Relaxed point defects in InGeSe3 (P-31m)

Each is one defect in a periodic cell, named by the atoms that it adds and removes. Nearby atoms may have rearranged, and its site needn't be the most stable one. Unless it was free, the lattice is the bulk crystal's, which may come from another functional.

One interstitial S atom (Ge10In10SSe30, charge +1, atomic moments summing to 0.7 μB), loosely relaxed in r2SCAN+rVV10:
51
Lattice="-3.2999 -5.7156 6.7897 -9.8997 5.7156 0 -9.8997 -5.7156 -6.7897" pbc="T T T"
Ge -10.224 -5.706 -5.49
Se -16.636 -0.228 -5.214
Se -11.297 -3.647 -5.07
Se -14.303 -1.974 -5.144
S -8.504 -5.287 -4.135
Se -15.292 -7.682 -1.877
Se -18.695 -5.672 -1.925
Se -15.304 -3.704 -1.865
Se -12.161 -5.72 -1.782
Se -5.49 -2.055 -1.791
Se -18.6 -1.897 -1.829
Se -15.475 0.03 -1.756
Se -8.941 -0.041 -1.755
Se -12.071 1.969 -1.791
Se -12.019 -9.481 -1.713
Se -12.031 -1.968 -1.729
Se -8.845 -3.628 -1.57
Ge -16.423 -5.695 -1.277
Ge -6.646 -0.078 -1.227
Ge -13.187 0.002 -1.15
Ge -9.907 -5.694 -1.098
In -19.617 -3.705 -0.134
In -13.192 -7.624 0.004
In -13.175 -3.809 -0.016
In -16.385 -1.884 -0.035
In -3.356 -1.936 -0.023
In -9.928 1.871 0.006
In -6.63 -3.82 0.086
In -9.946 -1.896 0.199
Ge -16.426 -5.702 1.101
Ge -6.601 0.018 1.141
Ge -13.21 0.015 1.219
Ge -9.9 -5.777 1.261
Se -7.693 2.058 1.641
Se -17.479 -3.675 1.73
Se -4.313 0.052 1.682
Se -11.007 -7.817 1.768
Se -7.601 -5.774 1.814
Se -14.171 -5.718 1.764
Se -4.482 -3.739 1.818
Se -14.298 -1.986 1.812
Se -11.166 3.652 1.819
Se -11.091 -3.825 1.884
Se -7.708 -1.934 1.87
Se -10.931 0.033 1.868
Se -8.742 -3.885 4.776
Se -5.497 -5.762 4.997
Se -12.149 -2.003 4.951
Ge -13.135 -0.01 5.729
In -9.879 -2.079 6.362
In -6.621 -3.832 6.569

One interstitial S atom (Ge10In10SSe30, charge +3, atomic moments summing to 0.7 μB), loosely relaxed in r2SCAN+rVV10:
51
Lattice="-3.2999 -5.7156 6.7897 -9.8997 5.7156 0 -9.8997 -5.7156 -6.7897" pbc="T T T"
Ge -9.909 -5.62 -5.56
Se -14.436 -2.053 -5.055
S -17.585 0.166 -5.103
Se -11.064 -3.648 -5.042
Se -6.842 -3.882 -3.449
Se -12.157 -9.473 -1.896
Se -15.487 -7.746 -1.889
Se -18.846 -5.8 -1.86
Se -12.213 -5.695 -1.936
Se -8.773 -3.793 -1.873
Se -5.54 -2.128 -1.867
Se -18.565 -2.033 -1.899
Se -15.415 -3.762 -1.818
Se -8.986 -0.077 -1.824
Se -12.001 -2.004 -1.727
Se -15.425 -0.108 -1.675
Se -12.095 1.995 -1.712
Ge -9.929 -5.849 -1.37
Ge -6.691 -0.095 -1.32
Ge -16.564 -5.743 -1.234
Ge -13.127 -0.027 -1.091
In -13.352 -7.605 -0.216
In -19.861 -3.827 -0.248
In -13.23 -3.851 -0.045
In -16.488 -1.964 0.032
In -3.32 1.828 -0.035
In -9.867 1.902 -0.017
In -6.534 -3.859 0.14
In -3.085 -1.975 0.247
In -9.994 -1.727 0.179
Ge -9.862 -5.651 1.015
Ge -16.561 -5.824 1.139
Ge -6.593 -0.075 1.064
Ge -13.231 -0.048 1.279
Se -11.118 -7.611 1.498
Se -14.268 -5.762 1.71
Se -17.75 -3.824 1.719
Se -11.062 -3.758 1.724
Se -7.691 1.939 1.68
Se -7.633 -5.798 1.759
Se -14.343 -2.06 1.838
Se -7.769 -2.007 1.768
Se -4.334 -0.054 1.751
Se -4.427 -3.75 1.878
Se -10.946 0.097 1.896
Se -10.848 3.755 1.926
Se -8.741 -3.912 4.815
Se -12.057 -2.019 4.997
Se -5.596 -5.843 5.103
Ge -13.179 -0.039 5.641
In -9.785 -2.127 6.561
